Relaxed structures: P-3m1 Mg3Sb2(10-11) on Imma Zn2SnO4(001) [spinel (100)]

3 cells of Mg3Sb2(10-11) on 3 of Zn2SnO4(001), with [11-2-3] along [110]; the film is strained by +1.4% and −1.7% in the plane and +0.7% along its normal. The learned potential PET-MAD placed the film on the substrate, for up to three pairs of terminations. DFT then relaxed up to 6 Å on each side of the interface, with the rest of the substrate held and the rest of the film rigid, and the same atoms of each slab alone.

The strained slab of P-3m1 Mg3Sb2(10-11) alone (63 Mg and 42 Sb atoms), relaxed in r2SCAN+rVV10:
105
Lattice="5.9844 6.236 0 -11.9688 6.236 0 0 0 35.84" pbc="T T F"
Mg -0.609 1.127 6.644
Mg -4.598 3.206 6.643
Mg -8.589 5.283 6.644
Sb 2.663 7.024 7.034
Sb -1.326 9.102 7.034
Sb -5.317 11.18 7.034
Sb 0.623 3.462 7.638
Sb -3.367 5.54 7.637
Sb -7.358 7.618 7.638
Mg 3.574 4.185 7.737
Mg -0.418 6.264 7.737
Mg -4.409 8.341 7.738
Mg -2.051 3.189 8.531
Mg -6.041 5.267 8.531
Mg -10.031 7.346 8.531
Mg 2.483 6.825 9.856
Mg -1.506 8.904 9.856
Mg -5.496 10.982 9.857
Sb 3.755 4.397 10.61
Sb -0.235 6.476 10.61
Sb -4.224 8.554 10.61
Mg 0.688 3.569 10.797
Mg -3.302 5.647 10.799
Mg -7.292 7.725 10.798
Sb -2.305 2.83 11.309
Sb -6.295 4.909 11.309
Sb -10.284 6.987 11.309
Mg 4.96 6.659 11.992
Mg 0.97 8.738 11.992
Mg -3.02 10.816 11.992
Mg 3.526 4.08 13.37
Mg -0.464 6.159 13.37
Mg -4.453 8.238 13.37
Sb 0.809 3.754 14.062
Sb -3.181 5.833 14.062
Sb -7.17 7.911 14.062
Mg -2.2 2.97 14.425
Mg -6.189 5.049 14.425
Mg -10.179 7.128 14.425
Sb 4.762 6.343 14.785
Sb 0.772 8.422 14.785
Sb -3.218 10.5 14.785
Mg 2.043 6.018 15.477
Mg -1.947 8.096 15.477
Mg -5.936 10.175 15.477
Mg 0.609 3.439 16.856
Mg -3.38 5.518 16.856
Mg -7.37 7.596 16.856
Sb -2.108 3.113 17.548
Sb -6.097 5.191 17.548
Sb -10.087 7.27 17.548
Mg 4.858 6.486 17.91
Mg 0.868 8.565 17.91
Mg -3.121 10.643 17.91
Sb 1.845 5.702 18.27
Sb -2.144 7.78 18.27
Sb -6.134 9.859 18.27
Mg 3.116 3.297 18.962
Mg -0.873 5.376 18.962
Mg -4.863 7.455 18.962
Mg -2.307 2.797 20.341
Mg -6.297 4.876 20.341
Mg -10.286 6.955 20.341
Sb 4.95 6.628 21.033
Sb 0.96 8.707 21.033
Sb -3.03 10.786 21.033
Mg 1.942 5.845 21.395
Mg -2.048 7.923 21.395
Mg -6.038 10.002 21.395
Sb -1.071 5.06 21.755
Sb -5.061 7.139 21.755
Sb -9.051 9.217 21.755
Mg 0.2 2.656 22.447
Mg -3.79 4.735 22.447
Mg -7.78 6.813 22.447
Mg 4.75 6.313 23.826
Mg 0.761 8.392 23.826
Mg -3.229 10.471 23.826
Sb 2.033 5.987 24.518
Sb -1.956 8.066 24.518
Sb -5.946 10.144 24.518
Mg 3.046 3.175 25.025
Mg -0.943 5.254 25.025
Mg -4.933 7.332 25.025
Sb -0.021 2.351 25.212
Sb -4.01 4.429 25.212
Sb -8 6.508 25.212
Mg -2.745 1.996 25.958
Mg -6.734 4.074 25.958
Mg -10.724 6.153 25.958
Mg 1.793 5.638 27.295
Mg -2.197 7.716 27.295
Mg -6.186 9.795 27.295
Mg 0.15 2.551 28.091
Mg -3.839 4.63 28.091
Mg -7.829 6.708 28.091
Sb 3.099 3.273 28.159
Sb -0.891 5.352 28.159
Sb -4.88 7.43 28.159
Sb -2.922 1.796 28.785
Sb -6.912 3.875 28.785
Sb -10.901 5.953 28.785
Mg 4.334 5.611 29.174
Mg 0.345 7.69 29.174
Mg -3.645 9.768 29.174

The interface (63 Mg, 144 O, 42 Sb, 36 Sn and 72 Zn atoms), relaxed in r2SCAN+rVV10:
357
Lattice="5.9844 6.236 0 -11.9688 6.236 0 0 0 64" pbc="T T F"
Zn -3.006 4.676 7.513
Zn 2.978 4.676 7.513
Zn -3.006 10.912 7.513
O -0.004 0.123 7.762
O -0.002 2.992 7.763
O -5.989 6.359 7.762
O -0.004 6.359 7.762
O -5.986 9.228 7.763
O -0.002 9.228 7.763
Zn -1.316 1.558 7.898
Zn 1.309 1.557 7.905
Zn -7.3 7.794 7.898
Zn -4.675 7.793 7.905
Zn -1.316 7.794 7.898
Zn 1.309 7.793 7.905
O -2.995 2.913 7.95
O -8.98 6.438 7.952
O -2.995 6.438 7.952
O 2.989 6.438 7.952
O -8.98 9.149 7.95
O -2.995 9.149 7.95
Zn -5.988 4.676 8.628
Zn -0.003 4.676 8.628
Zn -5.988 10.912 8.628
O -7.616 4.677 9.991
O -4.354 4.675 9.988
O -1.631 4.677 9.991
O 1.63 4.675 9.988
O 4.353 4.677 9.991
O -4.354 10.911 9.988
O -1.608 1.558 10.065
Sn -2.992 3.098 10.061
Sn -8.977 6.254 10.062
Sn -2.993 6.254 10.062
Sn 2.992 6.254 10.062
O -10.362 7.794 10.064
O -7.593 7.794 10.065
O -4.377 7.794 10.064
O -1.608 7.794 10.065
O 1.607 7.794 10.064
Sn -8.977 9.334 10.061
Sn -2.992 9.333 10.061
Zn 0.001 1.558 11.262
Zn -5.984 7.794 11.262
Zn 0.001 7.794 11.262
O -2.993 3.232 12.094
O 2.992 3.232 12.094
O -8.977 6.123 12.095
O -2.993 6.123 12.095
O 2.992 6.123 12.095
O -2.993 9.468 12.094
Zn -7.481 4.677 12.189
Zn -4.488 4.677 12.189
Zn -1.496 4.677 12.189
Zn 1.496 4.677 12.189
Zn 4.488 4.677 12.189
Zn -4.488 10.913 12.189
O -5.984 3.224 12.316
O 0 3.223 12.316
O -5.984 6.13 12.316
O 0 6.13 12.316
O -5.984 9.46 12.316
O -5.984 12.366 12.316
Zn -2.992 1.559 13.132
Zn -8.977 7.795 13.132
Zn -2.992 7.795 13.132
O -7.384 4.677 14.348
O -4.585 4.677 14.348
O -1.399 4.677 14.348
O 1.399 4.677 14.348
O -7.384 10.913 14.348
O -4.585 10.913 14.348
Sn 0 0 14.354
O -1.399 1.559 14.359
O 1.399 1.559 14.359
Sn -5.984 3.118 14.354
Sn 0 3.118 14.354
Sn -5.984 6.236 14.354
Sn 0 6.236 14.354
O -7.384 7.795 14.359
O -4.585 7.795 14.359
O -1.399 7.795 14.359
O 1.399 7.795 14.359
Sn -5.984 9.354 14.354
Zn -8.977 4.677 15.575
Zn -2.992 4.677 15.575
Zn 2.992 4.677 15.575
O 0 0.105 16.392
O 0 3.013 16.392
O -5.984 6.341 16.392
O 0 6.341 16.392
O -5.984 9.248 16.392
O 0 9.248 16.392
Zn -1.496 1.559 16.518
Zn 1.496 1.559 16.518
Zn -7.481 7.795 16.518
Zn -4.488 7.795 16.518
Zn -1.496 7.795 16.518
Zn 1.496 7.795 16.518
O -2.992 3.012 16.645
O -8.977 6.341 16.645
O -2.992 6.341 16.645
O 2.992 6.341 16.645
O -8.977 9.248 16.645
O -2.992 9.248 16.645
Zn -5.984 4.677 17.462
Zn 0 4.677 17.462
Zn -5.984 10.913 17.462
O -1.593 1.559 18.678
Sn -2.992 3.118 18.683
Sn 2.992 3.118 18.683
O -7.577 4.677 18.689
O -4.391 4.677 18.689
O -1.593 4.677 18.689
O 1.593 4.677 18.689
O 4.391 4.677 18.689
Sn -8.977 6.236 18.683
Sn -2.992 6.236 18.683
Sn 2.992 6.236 18.683
O -10.376 7.795 18.678
O -7.577 7.795 18.678
O -4.391 7.795 18.678
O -1.593 7.795 18.678
O 1.593 7.795 18.678
Sn -2.992 9.354 18.683
O -4.391 10.913 18.689
Zn 0 1.559 19.905
Zn -5.984 7.795 19.905
Zn 0 7.795 19.905
O -2.992 3.224 20.721
O 2.992 3.223 20.721
O -8.977 6.13 20.721
O -2.992 6.13 20.721
O 2.992 6.13 20.721
O -2.992 9.46 20.721
Zn -7.481 4.677 20.848
Zn -4.488 4.677 20.848
Zn -1.496 4.677 20.848
Zn 1.496 4.677 20.848
Zn 4.488 4.677 20.848
Zn -4.488 10.913 20.848
O -5.984 3.224 20.975
O 0 3.223 20.975
O -5.984 6.13 20.975
O 0 6.13 20.975
O -5.984 9.46 20.975
O -5.984 12.366 20.975
Zn -2.992 1.559 21.791
Zn -8.977 7.795 21.791
Zn -2.992 7.795 21.791
Sn 0 0 23.013
O -1.399 1.559 23.019
O 1.399 1.559 23.019
Sn -5.984 3.118 23.013
Sn 0 3.118 23.013
O -7.384 4.677 23.007
O -4.585 4.677 23.007
O -1.399 4.677 23.007
O 1.399 4.677 23.007
Sn -5.984 6.236 23.013
Sn 0 6.236 23.013
O -7.384 7.795 23.019
O -4.585 7.795 23.019
O -1.399 7.795 23.019
O 1.399 7.795 23.019
Sn -5.984 9.354 23.013
O -7.384 10.913 23.007
O -4.585 10.913 23.007
Zn -8.977 4.677 24.235
Zn -2.992 4.677 24.235
Zn 2.992 4.677 24.235
O 0 0.105 25.051
O 0 3.013 25.051
O -5.984 6.341 25.051
O 0 6.341 25.051
O -5.984 9.248 25.051
O 0 9.248 25.051
Zn -1.496 1.559 25.178
Zn 1.496 1.559 25.178
Zn -7.481 7.795 25.178
Zn -4.488 7.795 25.178
Zn -1.496 7.795 25.178
Zn 1.496 7.795 25.178
O -2.992 3.012 25.305
O -8.977 6.341 25.305
O -2.992 6.341 25.305
O 2.992 6.341 25.305
O -8.977 9.248 25.305
O -2.992 9.248 25.305
Zn -5.984 4.677 26.121
Zn 0 4.677 26.121
Zn -5.984 10.913 26.121
O -1.603 1.556 27.331
Sn -2.992 3.119 27.316
Sn 2.993 3.118 27.345
O -7.568 4.696 27.347
O -4.393 4.67 27.314
O -1.593 4.676 27.328
O 4.387 4.668 27.346
Sn -2.999 6.237 27.328
O -10.366 7.81 27.328
O -7.564 7.811 27.348
O -4.391 7.814 27.346
O -1.597 7.794 27.333
O 1.598 7.785 27.349
Sn -2.97 9.367 27.321
O -4.377 10.923 27.323
O 1.59 4.664 27.364
Sn 2.985 6.226 27.355
Sn -8.963 6.251 27.355
Zn 0.003 1.639 28.537
Zn -5.975 7.809 28.614
Zn -0.021 7.775 28.604
O -2.974 3.244 29.33
O -3.033 6.095 29.335
O -3.001 9.521 29.336
O 2.99 3.223 29.399
Zn -4.526 4.638 29.439
O 2.998 6.085 29.409
O -8.943 6.163 29.398
Zn -4.502 10.876 29.432
O -5.962 12.347 29.433
Zn 1.438 4.64 29.542
Zn -7.463 4.698 29.536
Zn -1.476 4.692 29.485
Zn -7.459 10.855 29.487
O -5.985 3.233 29.622
O 0.019 6.101 29.634
O -0.045 3.205 29.745
O -5.981 6.143 29.68
O -6.006 9.445 29.753
Zn -3.019 1.615 30.317
Zn -3.068 7.811 30.301
Zn -8.891 7.821 30.509
O -1.426 7.819 31.292
Sn 0.073 0.087 31.408
O -4.541 4.509 31.545
O -1.477 1.381 31.64
O 1.363 1.614 31.567
O -1.463 4.729 31.601
O -4.532 7.839 31.596
O -4.53 11.039 31.583
Sn -5.792 6.218 31.703
Sn -0.124 6.309 31.704
O 1.484 7.683 31.652
Sn -0.024 9.261 31.68
O -7.3 11.053 31.667
Sn -0.06 3.111 31.829
O -7.312 4.696 31.751
O 1.3 4.761 31.767
Sn -5.898 9.395 31.824
O -7.293 7.749 31.892
Mg 2.986 5.759 32.258
Mg -3.009 4.648 32.773
Mg -8.972 4.938 32.794
Mg -7.128 7.527 33.951
Sb -0.762 8.013 34.287
Sb -1.186 3.149 34.473
Sb -4.946 5.726 34.494
Sb -9.69 7.136 34.531
Sb -5.633 9.874 34.675
Mg -4.052 2.38 35.063
Sb 2.795 5.872 35.093
Mg -0.401 0.235 35.215
Mg -3.553 8.016 35.344
Mg 0.083 5.496 35.493
Mg -8.455 9.54 35.633
Mg -5.377 5.049 37.149
Mg -9.258 6.844 37.231
Mg -1.222 2.907 37.277
Sb -3.971 2.687 37.947
Sb -0.016 0.471 38.039
Sb -7.987 4.501 37.967
Mg 2.956 5.965 38.078
Sb -4.022 7.31 38.366
Sb -0.04 5.245 38.462
Mg -1.062 8.044 38.523
Sb -8.047 9.299 38.493
Mg -5.026 10.076 38.479
Mg 1.251 2.825 39.342
Mg -2.738 4.904 39.342
Mg -6.728 6.983 39.342
Mg -0.182 0.247 40.721
Mg -4.172 2.325 40.721
Mg -8.162 4.404 40.721
Sb 3.085 6.156 41.413
Sb -0.905 8.235 41.413
Sb -4.894 10.313 41.413
Mg 0.077 5.372 41.775
Mg -3.913 7.451 41.775
Mg -7.903 9.53 41.775
Sb 1.053 2.509 42.135
Sb -2.936 4.588 42.135
Sb -6.926 6.667 42.135
Mg -1.665 2.184 42.827
Mg -5.655 4.262 42.827
Mg -9.645 6.341 42.827
Mg 2.885 5.841 44.206
Mg -1.104 7.92 44.206
Mg -5.094 9.998 44.206
Sb 0.168 5.515 44.898
Sb -3.821 7.593 44.898
Sb -7.811 9.672 44.898
Mg 1.15 2.652 45.261
Mg -2.84 4.731 45.261
Mg -6.83 6.81 45.261
Sb -1.863 1.868 45.621
Sb -5.853 3.946 45.621
Sb -9.842 6.025 45.621
Mg 5.392 5.7 46.313
Mg 1.403 7.778 46.313
Mg -2.587 9.857 46.313
Mg -0.031 5.2 47.692
Mg -4.021 7.278 47.692
Mg -8.01 9.357 47.692
Sb 1.241 2.795 48.383
Sb -2.748 4.873 48.383
Sb -6.738 6.952 48.383
Mg -1.767 2.011 48.746
Mg -5.756 4.09 48.746
Mg -9.746 6.168 48.746
Sb 1.205 7.462 49.106
Sb -2.785 9.541 49.106
Sb -6.774 11.62 49.106
Mg 2.476 5.058 49.798
Mg -1.514 7.137 49.798
Mg -5.504 9.215 49.798
Mg 1.042 2.479 51.177
Mg -2.948 4.558 51.177
Mg -6.937 6.637 51.177
Sb -1.675 2.153 51.869
Sb -5.665 4.232 51.869
Sb -9.654 6.31 51.869
Mg 5.323 5.577 52.375
Mg 1.333 7.656 52.375
Mg -2.657 9.735 52.375
Sb 2.256 4.753 52.562
Sb -1.734 6.832 52.562
Sb -5.724 8.91 52.562
Mg -0.469 4.398 53.308
Mg -4.458 6.476 53.308
Mg -8.448 8.555 53.308
Mg -1.915 1.804 54.646
Mg -5.905 3.882 54.646
Mg -9.894 5.961 54.646
Mg 2.426 4.953 55.441
Mg -1.563 7.032 55.441
Mg -5.553 9.11 55.441
Sb 5.375 5.675 55.509
Sb 1.385 7.754 55.509
Sb -2.604 9.832 55.509
Sb -0.646 4.198 56.136
Sb -4.636 6.277 56.136
Sb -8.625 8.355 56.136
Mg 0.626 1.777 56.525
Mg -3.364 3.856 56.525
Mg -7.353 5.935 56.525
